Relaxed structures from a DFT study of Zn at the (11-21)[1-100] symmetric tilt grain boundary in hcp Ru

They can include metastable forms and reference structures, such as a clean host or a free molecule. Learned potentials proposed many of the starting structures, and made any amorphous part.

A periodic cell (Ru159Zn), relaxed in r2SCAN with the first 28 atoms held:
160
Lattice="9.3673 0 0 -4.6836 8.9433 0 0 0 25.8807" pbc="T T T"
Ru 2.342 2.517 0
Ru 7.025 2.517 0
Ru 0 6.989 0
Ru 4.684 6.989 0
Ru 1.033 0.376 0.723
Ru 5.717 0.376 0.723
Ru -1.309 4.848 0.723
Ru 3.375 4.848 0.723
Ru 0.158 2.822 1.337
Ru 4.842 2.822 1.337
Ru -2.184 7.294 1.337
Ru 2.5 7.294 1.337
Ru 3.35 0.806 1.944
Ru 8.034 0.806 1.944
Ru 1.008 5.278 1.944
Ru 5.692 5.278 1.944
Ru 1.333 0.806 23.937
Ru 6.017 0.806 23.937
Ru -1.008 5.278 23.937
Ru 3.675 5.278 23.937
Ru -0.158 2.822 24.543
Ru 4.526 2.822 24.543
Ru -2.5 7.294 24.543
Ru 2.184 7.294 24.543
Ru 3.65 0.376 25.157
Ru 8.334 0.376 25.157
Ru 1.309 4.848 25.157
Ru 5.992 4.848 25.157
Ru 2.497 3.232 2.604
Ru 7.182 3.23 2.605
Ru 0.156 7.703 2.607
Ru 4.839 7.703 2.607
Ru 0.971 1.209 3.247
Ru 5.653 1.208 3.25
Ru -1.37 5.677 3.247
Ru 3.313 5.678 3.246
Ru 0.19 3.664 3.885
Ru 4.872 3.66 3.886
Ru -2.153 8.136 3.884
Ru 2.531 8.136 3.885
Ru 3.311 1.638 4.535
Ru 0.966 6.104 4.54
Ru 5.651 6.104 4.538
Ru 7.99 1.637 4.554
Ru 2.527 4.081 5.188
Ru 7.209 4.081 5.19
Ru 0.184 8.541 5.192
Ru 4.869 8.553 5.188
Ru 0.971 2.053 5.83
Ru 5.654 2.052 5.832
Ru -1.371 6.523 5.827
Ru 3.312 6.514 5.832
Ru 2.524 0.019 6.469
Ru 7.206 0.015 6.467
Ru 0.183 4.485 6.473
Ru 4.864 4.491 6.466
Ru 3.31 2.452 7.124
Ru 8.003 2.451 7.093
Ru 0.973 6.931 7.102
Ru 5.649 6.938 7.101
Ru 4.866 0.422 7.749
Ru -2.161 4.931 7.741
Ru 0.187 0.42 7.754
Ru 2.53 4.902 7.75
Ru 0.978 2.867 8.391
Ru 5.634 2.865 8.392
Ru -1.38 7.327 8.411
Ru 3.315 7.336 8.398
Ru 0.192 5.353 9.041
Ru 2.534 0.839 9.054
Ru 7.214 0.811 9.064
Ru 4.888 5.316 9.053
Zn -1.359 3.319 9.665
Ru 3.329 3.3 9.692
Ru -3.711 7.774 9.692
Ru 0.981 7.776 9.69
Ru 0.147 1.243 10.345
Ru 4.84 1.261 10.335
Ru 2.497 5.747 10.328
Ru -2.191 5.772 10.337
Ru 1.035 3.704 11.008
Ru 5.676 3.674 10.994
Ru -1.33 8.175 11.001
Ru 3.34 8.174 10.999
Ru 2.499 1.673 11.591
Ru 7.184 1.702 11.576
Ru 4.844 6.143 11.589
Ru 0.172 6.175 11.578
Ru 3.374 4.113 12.199
Ru -3.635 8.586 12.224
Ru 1.067 8.61 12.247
Ru -1.216 4.124 12.267
Ru -0.023 1.931 12.966
Ru 4.611 1.954 12.985
Ru -2.377 6.418 12.957
Ru 2.317 6.417 12.96
Ru 6.018 4.052 13.65
Ru 1.309 4.062 13.665
Ru -1.028 8.53 13.666
Ru 3.664 8.527 13.673
Ru 6.855 1.59 14.246
Ru 2.197 1.616 14.263
Ru -0.162 6.078 14.266
Ru 4.534 6.074 14.261
Ru -1.022 3.63 14.876
Ru 3.684 3.636 14.898
Ru -3.352 8.105 14.884
Ru 1.328 8.099 14.889
Ru -2.504 5.682 15.546
Ru 2.181 5.682 15.546
Ru -0.169 1.213 15.553
Ru 4.518 1.21 15.553
Ru 1.378 3.237 16.185
Ru 6.058 3.229 16.174
Ru -0.972 7.706 16.189
Ru 3.714 7.707 16.188
Ru 2.151 0.787 16.828
Ru 6.838 0.787 16.826
Ru -0.19 5.255 16.823
Ru 4.496 5.263 16.832
Ru -0.968 2.82 17.484
Ru 3.715 2.822 17.478
Ru -3.309 7.291 17.48
Ru 1.373 7.292 17.481
Ru -0.184 0.38 18.13
Ru 4.498 0.38 18.131
Ru -2.527 4.851 18.127
Ru 2.157 4.854 18.129
Ru 1.371 2.416 18.771
Ru 6.056 2.416 18.77
Ru -0.97 6.886 18.772
Ru 3.712 6.887 18.774
Ru -0.182 4.45 19.41
Ru 4.501 4.449 19.408
Ru -2.524 8.922 19.409
Ru 2.159 8.922 19.409
Ru -0.971 2.016 20.047
Ru 3.713 2.017 20.048
Ru -3.313 6.488 20.046
Ru 1.371 6.488 20.046
Ru 2.156 4.049 20.692
Ru 6.84 4.049 20.691
Ru -0.186 8.52 20.692
Ru 4.498 8.52 20.692
Ru 1.375 1.61 21.342
Ru 6.058 1.61 21.341
Ru -0.967 6.081 21.342
Ru 3.717 6.081 21.341
Ru -0.189 3.642 21.994
Ru 4.495 3.642 21.994
Ru -2.53 8.114 21.995
Ru 2.153 8.114 21.994
Ru 3.711 1.192 22.632
Ru 8.395 1.193 22.632
Ru 1.369 5.664 22.632
Ru 6.053 5.664 22.632
Ru 2.186 3.221 23.273
Ru 6.869 3.221 23.272
Ru -0.156 7.693 23.273
Ru 4.527 7.692 23.273

A slab (Ru159Zn, net moment 4.5 μB), relaxed in r2SCAN with the first 28 atoms held:
160
Lattice="9.3673 0 0 -4.6836 8.9433 0 0 0 37.85" pbc="T T F"
Ru 1.324 0.808 16.659
Ru 6.008 0.808 16.659
Ru -1.018 5.279 16.659
Ru 3.666 5.279 16.659
Ru -0.171 2.824 17.26
Ru 4.512 2.824 17.26
Ru -2.513 7.295 17.26
Ru 2.17 7.295 17.26
Ru 3.639 0.375 17.881
Ru 8.323 0.375 17.881
Ru 1.298 4.847 17.881
Ru 5.981 4.847 17.881
Ru 2.342 2.521 18.608
Ru 7.025 2.521 18.608
Ru 0 6.993 18.608
Ru 4.683 6.993 18.608
Ru 1.017 0.392 19.326
Ru 5.701 0.392 19.326
Ru -1.324 4.863 19.326
Ru 3.359 4.863 19.326
Ru 0.151 2.844 19.934
Ru 4.834 2.844 19.934
Ru -2.191 7.316 19.934
Ru 2.492 7.316 19.934
Ru 3.34 0.829 20.549
Ru 8.024 0.829 20.549
Ru 0.998 5.301 20.549
Ru 5.682 5.301 20.549
Zn 1.342 4.036 6.45
Ru 6.05 4.052 6.487
Ru -0.971 8.516 6.497
Ru 3.728 8.531 6.49
Ru 6.831 1.607 7.038
Ru 2.159 1.607 7.053
Ru -0.191 6.111 7.067
Ru 4.49 6.12 7.061
Ru -1.001 3.666 7.648
Ru 3.752 3.681 7.628
Ru -3.299 8.136 7.625
Ru 1.376 8.132 7.604
Ru -0.184 1.217 8.244
Ru 4.504 1.206 8.225
Ru -2.524 5.695 8.227
Ru 2.17 5.723 8.244
Ru 6.028 3.26 8.89
Ru -0.994 7.724 8.924
Ru 3.693 7.741 8.927
Ru 1.34 3.238 8.956
Ru 2.139 0.812 9.538
Ru 6.819 0.818 9.54
Ru 4.49 5.298 9.547
Ru -0.196 5.281 9.55
Ru -0.981 2.842 10.195
Ru 3.705 2.85 10.188
Ru -3.318 7.31 10.203
Ru 1.364 7.314 10.203
Ru -0.198 0.406 10.845
Ru 4.487 0.396 10.838
Ru -2.542 4.878 10.839
Ru 2.145 4.886 10.837
Ru 1.369 2.442 11.476
Ru 6.047 2.435 11.504
Ru -0.979 6.9 11.498
Ru 3.704 6.907 11.502
Ru 2.149 0.002 12.135
Ru -0.193 4.467 12.13
Ru 4.488 4.464 12.129
Ru 2.148 8.941 12.132
Ru -0.983 2.031 12.77
Ru 3.706 2.031 12.766
Ru -3.323 6.501 12.768
Ru 1.362 6.502 12.768
Ru 2.146 4.06 13.412
Ru 6.83 4.063 13.413
Ru -0.196 8.533 13.411
Ru 4.489 8.536 13.413
Ru 1.363 1.622 14.064
Ru 6.047 1.619 14.062
Ru -0.978 6.091 14.066
Ru 3.705 6.091 14.066
Ru -0.199 3.649 14.713
Ru 4.485 3.651 14.715
Ru -2.541 8.124 14.714
Ru 2.143 8.124 14.717
Ru 3.702 1.199 15.352
Ru 8.385 1.199 15.353
Ru 1.359 5.67 15.354
Ru 6.042 5.669 15.355
Ru 2.177 3.227 15.993
Ru 6.861 3.226 15.995
Ru -0.165 7.698 15.995
Ru 4.519 7.699 15.997
Ru 2.49 3.248 21.212
Ru 7.174 3.247 21.212
Ru 0.148 7.72 21.212
Ru 4.832 7.719 21.213
Ru 5.645 1.222 21.85
Ru -1.38 5.693 21.85
Ru 3.304 5.693 21.85
Ru 0.961 1.222 21.85
Ru 0.177 3.672 22.487
Ru 4.861 3.672 22.487
Ru -2.165 8.144 22.486
Ru 2.519 8.143 22.487
Ru 3.298 1.64 23.141
Ru 7.982 1.64 23.141
Ru 0.956 6.112 23.141
Ru 5.64 6.111 23.141
Ru 2.517 4.081 23.789
Ru 7.201 4.081 23.788
Ru 0.175 8.552 23.789
Ru 4.859 8.552 23.789
Ru 0.957 2.053 24.435
Ru 5.641 2.053 24.435
Ru -1.385 6.525 24.435
Ru 3.299 6.524 24.435
Ru 2.515 0.02 25.076
Ru 7.198 0.02 25.076
Ru 0.173 4.492 25.076
Ru 4.856 4.492 25.076
Ru 3.3 2.455 25.716
Ru 7.984 2.456 25.716
Ru 0.958 6.927 25.716
Ru 5.642 6.927 25.716
Ru 0.176 0.423 26.351
Ru 4.86 0.423 26.351
Ru -2.166 4.894 26.351
Ru 2.518 4.894 26.351
Ru 0.955 2.869 27.009
Ru 5.639 2.869 27.009
Ru -1.387 7.341 27.009
Ru 3.297 7.341 27.009
Ru 2.52 0.831 27.649
Ru 7.203 0.831 27.649
Ru 0.178 5.302 27.649
Ru 4.861 5.302 27.649
Ru -1.389 3.279 28.304
Ru 3.294 3.279 28.304
Ru -3.731 7.751 28.304
Ru 0.953 7.751 28.304
Ru 0.164 1.25 28.927
Ru 4.847 1.25 28.927
Ru -2.178 5.721 28.927
Ru 2.505 5.721 28.927
Ru 0.974 3.681 29.625
Ru 5.658 3.681 29.625
Ru -1.368 8.153 29.625
Ru 3.316 8.153 29.624
Ru 2.541 1.672 30.236
Ru 7.225 1.672 30.236
Ru 0.199 6.144 30.236
Ru 4.883 6.144 30.236
Ru -1.375 4.098 30.796
Ru 3.309 4.098 30.796
Ru -3.717 8.57 30.795
Ru 0.967 8.57 30.796
Ru 0.185 2.038 31.352
Ru 4.869 2.038 31.352
Ru -2.157 6.509 31.352
Ru 2.527 6.51 31.351

A slab (Ru160Zn, net moment 3 μB), relaxed in r2SCAN with the first 28 atoms held:
161
Lattice="9.3673 0 0 -4.6836 8.9433 0 0 0 37.85" pbc="T T F"
Ru 1.324 0.808 16.659
Ru 6.008 0.808 16.659
Ru -1.018 5.279 16.659
Ru 3.666 5.279 16.659
Ru -0.171 2.824 17.26
Ru 4.512 2.824 17.26
Ru -2.513 7.295 17.26
Ru 2.17 7.295 17.26
Ru 3.639 0.375 17.881
Ru 8.323 0.375 17.881
Ru 1.298 4.847 17.881
Ru 5.981 4.847 17.881
Ru 2.342 2.521 18.608
Ru 7.025 2.521 18.608
Ru 0 6.993 18.608
Ru 4.683 6.993 18.608
Ru 1.017 0.392 19.326
Ru 5.701 0.392 19.326
Ru -1.324 4.863 19.326
Ru 3.359 4.863 19.326
Ru 0.151 2.844 19.934
Ru 4.834 2.844 19.934
Ru -2.191 7.316 19.934
Ru 2.492 7.316 19.934
Ru 3.34 0.829 20.549
Ru 8.024 0.829 20.549
Ru 0.998 5.301 20.549
Ru 5.682 5.301 20.549
Zn -0.18 2.017 5.782
Ru 6.026 4.03 6.48
Ru 1.376 4.066 6.461
Ru -0.961 8.522 6.492
Ru 3.723 8.521 6.472
Ru 2.144 1.622 7.023
Ru 6.833 1.616 7.03
Ru -0.178 6.105 7.056
Ru 4.486 6.115 7.058
Ru -0.978 3.704 7.62
Ru 3.712 3.669 7.601
Ru -3.294 8.137 7.631
Ru 1.388 8.146 7.606
Ru 4.511 1.213 8.235
Ru -2.529 5.69 8.216
Ru 2.177 5.709 8.248
Ru -0.179 1.19 8.282
Ru 1.355 3.261 8.905
Ru 6.04 3.257 8.908
Ru -0.992 7.733 8.921
Ru 3.693 7.72 8.929
Ru 2.144 0.817 9.543
Ru 6.827 0.82 9.543
Ru 4.487 5.284 9.546
Ru -0.199 5.294 9.555
Ru -0.974 2.847 10.199
Ru 3.703 2.836 10.196
Ru -3.316 7.311 10.196
Ru 1.365 7.312 10.201
Ru -0.199 0.411 10.839
Ru 4.486 0.405 10.843
Ru -2.539 4.88 10.839
Ru 2.144 4.876 10.836
Ru 1.363 2.438 11.495
Ru 6.048 2.434 11.494
Ru -0.98 6.906 11.502
Ru 3.704 6.907 11.501
Ru -0.193 4.468 12.132
Ru 4.489 4.466 12.128
Ru -2.535 8.941 12.131
Ru 2.148 8.939 12.133
Ru -0.982 2.03 12.769
Ru 3.705 2.03 12.766
Ru -3.323 6.502 12.768
Ru 1.362 6.503 12.767
Ru 2.147 4.062 13.412
Ru 6.829 4.062 13.41
Ru -0.195 8.535 13.414
Ru 4.49 8.534 13.416
Ru 1.363 1.62 14.065
Ru 6.047 1.62 14.065
Ru -0.978 6.091 14.065
Ru 3.706 6.091 14.064
Ru 4.485 3.65 14.715
Ru -0.199 3.65 14.715
Ru -2.541 8.123 14.715
Ru 2.143 8.122 14.715
Ru 3.701 1.198 15.355
Ru 8.385 1.199 15.354
Ru 1.359 5.67 15.353
Ru 6.043 5.67 15.354
Ru 2.178 3.227 15.995
Ru 6.862 3.226 15.996
Ru -0.164 7.698 15.995
Ru 4.519 7.697 15.996
Ru 2.49 3.248 21.212
Ru 7.174 3.248 21.212
Ru 0.148 7.72 21.213
Ru 4.832 7.719 21.213
Ru 0.961 1.221 21.85
Ru -1.38 5.693 21.85
Ru 3.304 5.693 21.85
Ru 5.645 1.221 21.85
Ru 0.177 3.672 22.487
Ru 4.861 3.672 22.487
Ru -2.165 8.143 22.487
Ru 2.519 8.143 22.487
Ru 3.298 1.64 23.141
Ru 7.982 1.64 23.141
Ru 0.956 6.112 23.141
Ru 5.64 6.111 23.141
Ru 2.517 4.081 23.789
Ru 7.201 4.081 23.789
Ru 0.175 8.552 23.789
Ru 4.859 8.552 23.789
Ru 0.957 2.053 24.435
Ru 5.641 2.053 24.435
Ru -1.385 6.524 24.435
Ru 3.299 6.524 24.435
Ru 2.515 0.02 25.076
Ru 7.198 0.02 25.076
Ru 0.173 4.492 25.076
Ru 4.856 4.492 25.076
Ru 3.3 2.455 25.716
Ru 7.984 2.456 25.716
Ru 0.958 6.927 25.716
Ru 5.642 6.927 25.716
Ru 0.176 0.423 26.351
Ru 4.86 0.423 26.351
Ru -2.166 4.894 26.351
Ru 2.518 4.894 26.351
Ru 0.955 2.869 27.009
Ru 5.639 2.869 27.009
Ru -1.387 7.341 27.009
Ru 3.297 7.341 27.009
Ru 2.52 0.831 27.649
Ru 7.203 0.831 27.649
Ru 0.178 5.302 27.649
Ru 4.861 5.302 27.65
Ru -1.389 3.279 28.304
Ru 3.295 3.279 28.304
Ru -3.731 7.751 28.304
Ru 0.953 7.751 28.304
Ru 0.164 1.25 28.927
Ru 4.847 1.25 28.927
Ru -2.178 5.721 28.927
Ru 2.505 5.721 28.927
Ru 0.974 3.681 29.625
Ru 5.658 3.681 29.625
Ru -1.368 8.153 29.625
Ru 3.316 8.153 29.625
Ru 2.541 1.672 30.236
Ru 7.225 1.672 30.236
Ru 0.2 6.144 30.236
Ru 4.883 6.144 30.236
Ru -1.375 4.098 30.795
Ru 3.309 4.098 30.796
Ru -3.717 8.57 30.795
Ru 0.967 8.57 30.795
Ru 0.185 2.038 31.352
Ru 4.869 2.038 31.352
Ru -2.157 6.509 31.352
Ru 2.527 6.51 31.352

A slab (Ru159Zn, net moment 3.1 μB), relaxed in r2SCAN with the first 28 atoms held:
160
Lattice="9.3673 0 0 -4.6836 8.9433 0 0 0 37.85" pbc="T T F"
Ru 1.324 0.808 16.659
Ru 6.008 0.808 16.659
Ru -1.018 5.279 16.659
Ru 3.666 5.279 16.659
Ru -0.171 2.824 17.26
Ru 4.512 2.824 17.26
Ru -2.513 7.295 17.26
Ru 2.17 7.295 17.26
Ru 3.639 0.375 17.881
Ru 8.323 0.375 17.881
Ru 1.298 4.847 17.881
Ru 5.981 4.847 17.881
Ru 2.342 2.521 18.608
Ru 7.025 2.521 18.608
Ru 0 6.993 18.608
Ru 4.683 6.993 18.608
Ru 1.017 0.392 19.326
Ru 5.701 0.392 19.326
Ru -1.324 4.863 19.326
Ru 3.359 4.863 19.326
Ru 0.151 2.844 19.934
Ru 4.834 2.844 19.934
Ru -2.191 7.316 19.934
Ru 2.492 7.316 19.934
Ru 3.34 0.829 20.549
Ru 8.024 0.829 20.549
Ru 0.998 5.301 20.549
Ru 5.682 5.301 20.549
Ru 6.048 4.058 6.49
Ru -0.974 8.501 6.493
Ru 3.722 8.526 6.487
Ru 6.836 1.615 7.04
Ru 2.167 1.623 7.079
Ru -0.168 6.08 7.121
Ru 4.486 6.111 7.074
Ru -3.297 8.142 7.618
Ru 1.385 8.142 7.607
Ru -1 3.683 7.681
Ru 3.755 3.691 7.666
Ru -0.187 1.236 8.224
Ru 4.508 1.205 8.226
Ru -2.535 5.705 8.237
Ru 2.15 5.693 8.218
Ru 1.337 3.265 8.902
Ru 6.029 3.266 8.891
Ru -0.98 7.706 8.913
Ru 3.687 7.736 8.925
Ru 2.139 0.823 9.534
Ru 6.817 0.816 9.542
Ru -0.197 5.277 9.574
Ru 4.492 5.294 9.564
Ru -0.979 2.84 10.203
Ru 3.709 2.842 10.193
Ru -3.316 7.317 10.205
Ru 1.368 7.307 10.193
Ru -0.196 0.406 10.845
Ru 4.49 0.396 10.838
Ru -2.542 4.881 10.844
Ru 2.149 4.879 10.834
Ru 1.366 2.441 11.472
Ru 6.046 2.435 11.503
Ru -0.981 6.904 11.504
Ru 3.706 6.905 11.501
Ru 2.148 0.003 12.134
Ru -0.194 4.465 12.137
Ru 4.489 4.463 12.135
Ru 2.147 8.939 12.128
Ru -0.982 2.029 12.768
Ru 3.706 2.03 12.766
Ru -3.324 6.504 12.77
Ru 1.363 6.502 12.766
Ru 2.144 4.06 13.408
Ru 6.832 4.063 13.413
Ru -0.194 8.532 13.411
Ru 4.489 8.537 13.411
Ru 1.364 1.622 14.063
Ru 6.048 1.618 14.062
Ru -0.977 6.092 14.068
Ru 3.705 6.091 14.067
Ru -0.2 3.648 14.715
Ru 4.485 3.651 14.716
Ru -2.541 8.123 14.716
Ru 2.143 8.123 14.717
Ru 3.702 1.199 15.352
Ru 8.385 1.198 15.354
Ru 1.359 5.669 15.354
Ru 6.043 5.669 15.355
Ru 2.177 3.227 15.994
Ru 6.861 3.226 15.995
Ru -0.165 7.698 15.996
Ru 4.518 7.699 15.996
Ru 2.49 3.248 21.213
Ru 7.174 3.247 21.213
Ru 0.148 7.72 21.212
Ru 4.832 7.719 21.211
Ru 0.961 1.221 21.85
Ru -1.38 5.693 21.849
Ru 5.645 1.222 21.85
Ru 3.304 5.693 21.85
Ru 0.178 3.672 22.488
Ru 4.861 3.672 22.487
Ru -2.165 8.144 22.487
Ru 2.519 8.143 22.488
Ru 3.299 1.641 23.142
Ru 7.982 1.64 23.142
Ru 0.956 6.112 23.142
Ru 5.641 6.111 23.142
Ru 2.516 4.081 23.789
Ru 7.2 4.082 23.79
Ru 0.175 8.552 23.789
Ru 4.859 8.552 23.79
Ru 0.959 2.052 24.432
Ru 5.642 2.054 24.433
Ru -1.385 6.524 24.437
Ru 3.3 6.524 24.435
Ru 2.514 0.019 25.075
Ru 7.199 0.02 25.076
Ru 0.171 4.491 25.074
Ru 4.858 4.491 25.076
Ru 3.3 2.458 25.715
Ru 7.984 2.456 25.714
Ru 0.959 6.928 25.715
Ru 5.641 6.926 25.718
Ru 4.859 0.424 26.349
Ru 0.176 0.424 26.35
Ru -2.165 4.895 26.356
Ru 2.518 4.898 26.356
Ru 0.953 2.874 27.01
Ru 5.638 2.867 27.006
Ru -1.386 7.342 27.011
Ru 3.297 7.339 27.014
Ru 7.203 0.832 27.649
Ru 2.521 0.83 27.654
Ru 0.18 5.31 27.651
Ru 4.857 5.298 27.654
Ru -1.387 3.282 28.307
Ru 3.298 3.279 28.306
Ru -3.727 7.746 28.304
Ru 0.955 7.757 28.295
Ru 0.162 1.239 28.919
Ru 4.844 1.252 28.927
Ru -2.175 5.72 28.941
Ru 2.508 5.724 28.943
Ru 0.974 3.652 29.566
Ru 5.664 3.675 29.613
Ru -1.375 8.152 29.631
Ru 3.329 8.17 29.601
Ru 2.542 1.655 30.218
Ru 7.225 1.664 30.242
Ru 4.866 6.131 30.247
Ru 0.175 6.166 30.229
Ru -1.381 4.078 30.818
Ru 3.296 4.084 30.825
Ru -3.729 8.576 30.791
Ru 0.974 8.567 30.793
Ru 0.193 2.04 31.378
Ru 4.876 2.042 31.357
Ru -2.187 6.493 31.37
Ru 2.53 6.527 31.388
Zn 0.972 4.48 32.067

A slab (Ru160Zn, net moment 0.8 μB), relaxed in r2SCAN with the first 28 atoms held:
161
Lattice="9.3673 0 0 -4.6836 8.9433 0 0 0 37.85" pbc="T T F"
Ru 1.324 0.808 16.659
Ru 6.008 0.808 16.659
Ru -1.018 5.279 16.659
Ru 3.666 5.279 16.659
Ru -0.171 2.824 17.26
Ru 4.512 2.824 17.26
Ru -2.513 7.295 17.26
Ru 2.17 7.295 17.26
Ru 3.639 0.375 17.881
Ru 8.323 0.375 17.881
Ru 1.298 4.847 17.881
Ru 5.981 4.847 17.881
Ru 2.342 2.521 18.608
Ru 7.025 2.521 18.608
Ru 0 6.993 18.608
Ru 4.683 6.993 18.608
Ru 1.017 0.392 19.326
Ru 5.701 0.392 19.326
Ru -1.324 4.863 19.326
Ru 3.359 4.863 19.326
Ru 0.151 2.844 19.934
Ru 4.834 2.844 19.934
Ru -2.191 7.316 19.934
Ru 2.492 7.316 19.934
Ru 3.34 0.829 20.549
Ru 8.024 0.829 20.549
Ru 0.998 5.301 20.549
Ru 5.682 5.301 20.549
Zn -0.18 2.018 5.782
Ru 6.026 4.03 6.48
Ru 1.376 4.066 6.461
Ru -0.962 8.522 6.492
Ru 3.723 8.521 6.472
Ru 2.143 1.622 7.023
Ru 6.833 1.616 7.03
Ru -0.178 6.105 7.056
Ru 4.486 6.115 7.058
Ru -0.978 3.704 7.62
Ru 3.713 3.669 7.601
Ru -3.294 8.137 7.631
Ru 1.388 8.146 7.606
Ru 4.511 1.213 8.235
Ru -2.529 5.69 8.216
Ru 2.177 5.709 8.247
Ru -0.179 1.19 8.282
Ru 1.355 3.261 8.905
Ru 6.04 3.257 8.908
Ru -0.992 7.733 8.921
Ru 3.693 7.72 8.929
Ru 2.144 0.817 9.543
Ru 6.827 0.82 9.543
Ru 4.487 5.284 9.546
Ru -0.199 5.294 9.555
Ru -0.974 2.847 10.199
Ru 3.703 2.836 10.196
Ru -3.316 7.311 10.196
Ru 1.365 7.312 10.201
Ru -0.199 0.411 10.839
Ru 4.486 0.405 10.843
Ru -2.539 4.88 10.839
Ru 2.144 4.876 10.835
Ru 1.363 2.438 11.495
Ru 6.048 2.434 11.494
Ru -0.98 6.906 11.502
Ru 3.704 6.907 11.501
Ru -0.193 4.468 12.132
Ru 4.489 4.466 12.128
Ru -2.535 8.941 12.131
Ru 2.148 8.939 12.133
Ru -0.982 2.03 12.769
Ru 3.705 2.03 12.766
Ru -3.323 6.502 12.768
Ru 1.362 6.503 12.767
Ru 2.147 4.062 13.412
Ru 6.829 4.062 13.41
Ru -0.195 8.535 13.414
Ru 4.49 8.534 13.416
Ru 1.363 1.62 14.065
Ru 6.047 1.62 14.064
Ru -0.978 6.091 14.065
Ru 3.706 6.091 14.064
Ru -0.199 3.65 14.715
Ru 4.485 3.65 14.715
Ru -2.541 8.123 14.715
Ru 2.143 8.122 14.715
Ru 3.701 1.198 15.355
Ru 8.385 1.199 15.354
Ru 1.359 5.67 15.353
Ru 6.043 5.67 15.354
Ru 2.178 3.227 15.995
Ru 6.862 3.226 15.996
Ru -0.164 7.698 15.995
Ru 4.519 7.697 15.996
Ru 2.49 3.248 21.212
Ru 7.174 3.248 21.212
Ru 0.148 7.72 21.213
Ru 4.832 7.719 21.213
Ru 0.961 1.222 21.85
Ru -1.38 5.693 21.85
Ru 3.304 5.693 21.85
Ru 5.645 1.221 21.85
Ru 0.177 3.672 22.487
Ru 4.861 3.672 22.487
Ru -2.165 8.143 22.487
Ru 2.519 8.143 22.487
Ru 3.298 1.64 23.141
Ru 7.982 1.64 23.141
Ru 0.957 6.112 23.141
Ru 5.64 6.111 23.141
Ru 2.517 4.081 23.789
Ru 7.201 4.081 23.789
Ru 0.176 8.552 23.789
Ru 4.859 8.552 23.789
Ru 0.957 2.053 24.435
Ru 5.641 2.053 24.435
Ru -1.385 6.524 24.435
Ru 3.299 6.524 24.435
Ru 2.515 0.02 25.076
Ru 7.198 0.02 25.076
Ru 0.173 4.492 25.076
Ru 4.857 4.492 25.076
Ru 3.3 2.455 25.716
Ru 7.984 2.456 25.716
Ru 0.958 6.927 25.716
Ru 5.642 6.927 25.716
Ru 0.177 0.423 26.352
Ru 4.86 0.423 26.352
Ru -2.165 4.895 26.352
Ru 2.518 4.895 26.352
Ru 0.956 2.869 27.009
Ru 5.64 2.869 27.009
Ru -1.386 7.34 27.009
Ru 3.298 7.34 27.009
Ru 2.519 0.831 27.65
Ru 7.203 0.831 27.65
Ru 0.178 5.302 27.65
Ru 4.861 5.302 27.65
Ru -1.39 3.28 28.303
Ru 3.294 3.28 28.303
Ru -3.732 7.751 28.303
Ru 0.952 7.751 28.303
Ru 0.163 1.25 28.927
Ru 4.846 1.25 28.927
Ru -2.179 5.722 28.927
Ru 2.504 5.722 28.927
Ru 0.976 3.681 29.625
Ru 5.66 3.681 29.625
Ru -1.366 8.153 29.625
Ru 3.318 8.153 29.625
Ru 2.542 1.669 30.234
Ru 7.225 1.669 30.234
Ru 0.2 6.141 30.234
Ru 4.883 6.141 30.234
Ru -1.375 4.093 30.792
Ru 3.309 4.093 30.792
Ru -3.717 8.565 30.792
Ru 0.967 8.565 30.792
Ru 0.183 2.039 31.358
Ru 4.867 2.039 31.358
Ru -2.159 6.51 31.358
Ru 2.525 6.51 31.358
